Relaxed surfaces of Ti4N5Li2 (P-3m1)

Miller indices refer to the conventional cell with roughly a = 3.0 Å, c = 25.4 Å. A slab's termination, or an adsorbate's site, needn't be the most stable one. Unless it was free, the lattice is the bulk crystal's, which may come from another functional.

A (0001) slab (4 Li, 10 N and 8 Ti atoms), relaxed in r2SCAN with the first 13 atoms held:
22
Lattice="3.019 0 0 -1.5095 2.6145 0 0 0 38.7114" pbc="T T F"
Ti 1.509 0.872 11.79
N 0 0 13.01
Ti 0 1.743 14.215
N 1.509 0.872 15.432
Ti 0 0 16.647
N 0 1.743 17.863
Ti 1.509 0.872 19.079
N 0 0 20.284
Ti 0 1.743 21.504
N 1.509 0.872 22.722
Ti 0 0 23.949
N 0 1.743 25.093
Li 1.509 0.872 25.944
Li 0 1.743 7.256
N 1.509 0.872 8.22
Ti 0 0 9.323
N 0 1.743 10.571
Li 0 1.743 27.372
N 1.509 0.872 28.203
Ti 0 0 29.365
N 0 1.743 30.494
Li 1.509 0.872 31.399

A (01-13) slab (20 Li, 50 N and 40 Ti atoms), relaxed in r2SCAN with the first 51 atoms held:
110
Lattice="3.019 0 0 -1.5095 26.6091 0 0 0 28.8751" pbc="T T F"
Ti 0 2.838 11.639
Li 1.509 17.211 11.765
N 1.509 23.134 11.762
Ti 0 13.69 11.939
N 1.509 4.246 12.116
Li 1.509 10.168 12.113
Ti 0 24.542 12.24
N 0 18.282 12.347
N 1.509 15.045 12.433
Ti 0 5.669 12.589
N 1.509 25.961 12.714
Ti 1.509 19.632 12.842
Li 0 16.116 13.015
N 1.509 7.09 13.063
Ti 1.509 0.771 13.188
N 0 21.061 13.314
Li 1.509 12.035 13.362
Ti 0 8.518 13.534
N 0 2.189 13.663
Ti 1.509 22.482 13.787
N 0 13.105 13.944
N 1.509 9.869 14.03
Ti 1.509 3.608 14.137
Li 0 17.982 14.263
N 0 23.905 14.26
Ti 1.509 14.461 14.438
N 0 5.016 14.615
Li 0 10.939 14.612
Ti 1.509 25.313 14.738
N 1.509 19.053 14.845
N 0 15.816 14.931
Ti 1.509 6.439 15.088
N 1.509 0.123 15.212
Ti 0 20.403 15.341
Li 1.509 16.886 15.513
N 0 7.861 15.561
Ti 0 1.541 15.687
N 1.509 21.831 15.812
Li 0 12.805 15.86
Ti 1.509 9.289 16.033
N 1.509 2.96 16.161
Ti 0 23.252 16.286
N 1.509 13.876 16.442
N 0 10.639 16.528
Ti 0 4.379 16.635
Li 1.509 18.753 16.762
N 1.509 24.675 16.759
Ti 0 15.231 16.936
N 1.509 5.787 17.113
Li 1.509 11.71 17.11
Ti 0 26.084 17.236
N 0 17.008 7.354
Li 1.509 10.952 7.75
Ti 1.509 17.935 7.925
N 1.509 24.732 7.933
Li 0 15.346 8.211
Ti 0 25.869 8.35
N 0 19.615 8.451
N 0 0.787 8.71
N 0 11.552 8.848
Ti 1.509 20.888 8.974
Ti 1.509 2.094 9.303
N 0 22.33 9.301
Li 0 9.508 9.388
N 0 3.535 9.601
Ti 1.509 12.754 9.571
Ti 1.509 23.75 9.575
N 0 14.155 9.86
N 1.509 17.54 9.877
Ti 1.509 4.881 10.225
N 0 25.208 10.213
Li 1.509 15.426 10.336
Ti 0 18.733 10.344
N 0 6.31 10.534
Ti 0 0.034 10.753
N 1.509 20.287 10.821
Li 0 11.135 10.853
Ti 1.509 7.646 11.137
N 1.509 1.443 11.177
N 0 9.084 11.392
N 1.509 12.251 11.425
Ti 0 21.753 11.36
Ti 0 7.186 17.539
N 1.509 16.668 17.452
N 0 19.838 17.482
N 0 0.894 17.726
Ti 1.509 21.277 17.743
Li 0 17.783 18.025
N 1.509 8.627 18.059
Ti 1.509 2.411 18.176
N 0 22.6 18.337
Ti 0 10.169 18.532
Li 1.509 13.493 18.531
Ti 1.509 24.027 18.65
N 0 3.734 18.707
Ti 1.509 5.165 19.005
N 1.509 11.367 19.007
N 0 14.759 19.014
Ti 1.509 16.161 19.306
N 0 25.399 19.304
Ti 0 0.096 19.519
Li 0 19.413 19.489
N 0 6.535 19.601
Ti 1.509 7.995 19.909
N 0 17.363 20.026
N 0 9.266 20.43
Li 0 13.524 20.64
Ti 1.509 10.953 20.956
Li 1.509 17.967 21.123
N 0 11.874 21.532

A (01-13) slab (20 Li, 50 N and 40 Ti atoms), relaxed in r2SCAN with the first 41 atoms held:
110
Lattice="3.019 0 0 -1.5095 26.6091 0 0 0 27.0665" pbc="T T F"
N 0 5.016 11.275
Li 0 10.939 11.272
Ti 1.509 25.313 11.398
N 1.509 19.053 11.505
N 0 15.816 11.591
Ti 1.509 6.439 11.748
N 1.509 0.123 11.872
Ti 0 20.403 12.001
N 0 7.861 12.221
Li 1.509 16.886 12.173
Ti 0 1.541 12.347
Li 0 12.805 12.52
N 1.509 21.831 12.472
Ti 1.509 9.289 12.693
N 1.509 2.96 12.821
Ti 0 23.252 12.946
N 1.509 13.876 13.102
N 0 10.639 13.188
Ti 0 4.379 13.295
Li 1.509 18.753 13.422
N 1.509 24.675 13.419
Ti 0 15.231 13.596
N 1.509 5.787 13.773
Li 1.509 11.71 13.77
Ti 0 26.084 13.896
N 0 19.823 14.003
N 1.509 16.587 14.09
Ti 0 7.21 14.246
N 0 0.894 14.371
Ti 1.509 21.173 14.499
N 1.509 8.631 14.72
Li 0 17.657 14.672
Ti 1.509 2.312 14.845
Li 1.509 13.576 15.018
N 0 22.602 14.97
Ti 0 10.06 15.191
N 0 3.73 15.32
Ti 1.509 24.023 15.444
N 0 14.646 15.6
N 1.509 11.41 15.687
Ti 1.509 5.15 15.794
Li 0 11.512 7.136
Ti 0 0.175 7.606
N 1.509 20.516 7.713
N 1.509 1.471 7.821
Ti 1.509 7.781 7.894
N 1.509 12.353 8.042
N 0 8.984 8.079
Li 1.509 17.156 8.094
Ti 0 21.607 8.13
Ti 0 2.84 8.474
N 1.509 23.194 8.472
Li 1.509 10.244 8.623
Ti 0 13.568 8.712
N 1.509 4.257 8.77
Ti 0 24.463 8.928
N 0 18.18 9.003
N 1.509 14.977 9.079
Ti 0 5.566 9.286
Ti 1.509 19.404 9.356
N 1.509 25.982 9.387
Li 0 16.144 9.591
N 1.509 7.067 9.725
Ti 1.509 0.785 9.917
Li 1.509 11.957 10.018
N 0 21.054 9.998
Ti 0 8.531 10.244
N 0 2.204 10.361
Ti 1.509 22.517 10.528
N 0 13.064 10.571
N 1.509 9.883 10.65
Ti 1.509 3.608 10.858
N 0 23.914 10.926
Li 0 17.967 10.955
Ti 1.509 14.523 11.069
Li 0 19.514 15.909
N 0 25.434 15.905
Ti 1.509 15.937 16.124
Li 0 12.488 16.247
Ti 0 0.233 16.321
N 0 6.555 16.25
N 1.509 20.565 16.542
N 0 17.396 16.621
Ti 1.509 7.946 16.679
N 1.509 1.676 16.867
Ti 0 21.913 16.934
N 0 9.397 17.197
Li 1.509 18.502 17.172
Ti 0 3.132 17.479
N 1.509 23.373 17.456
Li 0 14.314 17.603
N 1.509 4.525 17.81
Ti 1.509 11.046 17.856
Ti 0 24.871 17.886
Ti 0 5.961 18.145
N 1.509 15.483 18.113
N 0 12.274 18.199
N 1.509 26.134 18.377
Ti 0 16.891 18.48
Li 1.509 20.204 18.571
Ti 1.509 1.065 18.748
N 1.509 7.258 18.708
Ti 0 8.822 19.063
Li 1.509 13.3 19.104
N 0 21.466 19.109
N 0 2.168 19.162
N 1.509 18.105 19.152
Ti 1.509 22.667 19.286
N 1.509 9.93 19.479
Li 0 18.943 20.061

A (01-12) slab (20 Li, 50 N and 40 Ti atoms), relaxed in r2SCAN with the first 47 atoms held:
110
Lattice="3.019 0 0 0 25.9589 0 0 0 28.4854" pbc="T T F"
Ti 1.509 0.527 11.624
Ti 0 13.506 11.624
Ti 0 21.553 11.749
Li 1.509 17.028 11.79
N 1.509 6.829 12.108
N 0 1.893 12.233
N 1.509 14.808 12.246
N 1.509 22.923 12.357
N 0 18.038 12.472
Ti 0 8.205 12.714
Ti 1.509 3.26 12.842
Li 1.509 11.722 12.881
Li 0 15.817 12.929
Ti 0 24.279 12.968
Ti 1.509 19.334 13.095
N 1.509 9.501 13.338
N 0 4.615 13.453
N 0 12.731 13.563
N 1.509 25.646 13.576
N 0 20.71 13.702
Li 0 10.511 14.02
Ti 1.509 5.986 14.06
Ti 0 1.053 14.185
Ti 1.509 14.033 14.185
Ti 1.509 22.079 14.31
Li 0 17.555 14.351
N 0 7.355 14.669
N 1.509 2.42 14.794
N 0 15.335 14.807
N 0 23.45 14.918
N 1.509 18.564 15.033
Ti 1.509 8.732 15.275
Ti 0 3.786 15.403
Li 0 12.248 15.442
Li 1.509 16.344 15.489
Ti 1.509 24.806 15.529
Ti 0 19.86 15.656
N 0 10.028 15.899
N 1.509 5.142 16.014
N 0 0.214 16.137
N 1.509 13.258 16.124
N 1.509 21.237 16.263
Ti 0 6.513 16.621
Li 1.509 11.038 16.581
Ti 1.509 1.58 16.746
Ti 0 14.559 16.746
Ti 0 22.606 16.871
Li 1.509 11.184 7.19
N 0 17.213 7.373
Ti 1.509 18.079 8.03
Li 0 15.476 8.055
N 0 11.668 8.342
Li 0 9.589 8.681
N 0 19.713 8.693
N 1.509 24.812 8.657
Ti 1.509 4.992 9.182
Ti 1.509 12.796 9.18
Ti 0 25.879 9.165
Ti 1.509 20.921 9.322
N 0 6.269 9.531
N 0 14.159 9.598
N 1.509 1.432 9.677
N 0 22.33 9.805
N 1.509 17.518 9.937
Li 1.509 15.391 10.186
Ti 1.509 23.708 10.246
Ti 0 2.638 10.311
Ti 1.509 7.576 10.272
Li 0 11.068 10.308
Ti 0 18.67 10.518
N 0 8.977 10.632
N 1.509 4.08 10.91
N 1.509 12.123 10.976
N 0 25.097 10.986
N 1.509 20.158 11.12
Li 1.509 9.935 11.425
Ti 0 5.444 11.548
Li 1.509 18.145 16.95
N 1.509 7.885 17.234
N 0 2.927 17.344
N 1.509 15.952 17.39
N 1.509 23.963 17.452
N 0 19.109 17.743
Ti 0 9.361 17.832
Ti 1.509 4.284 17.88
Ti 0 25.325 18.021
Li 0 17.009 18.054
Ti 1.509 20.516 18.139
Li 1.509 12.666 18.206
N 1.509 10.527 18.405
N 0 5.693 18.555
N 1.509 0.721 18.685
N 0 13.922 18.772
N 0 21.767 18.855
Ti 1.509 15.287 19.184
Ti 0 2.182 19.266
Ti 1.509 7.147 19.348
Ti 1.509 23.154 19.283
N 0 8.41 19.693
Li 0 18.486 19.684
N 1.509 3.399 19.876
N 0 16.412 20.023
N 0 24.458 20.055
Ti 1.509 10.058 20.321
Ti 0 4.907 20.358
Li 0 12.692 20.364
Ti 1.509 25.729 20.39
N 1.509 5.981 20.874
N 0 10.936 20.956
Li 1.509 16.902 21.174
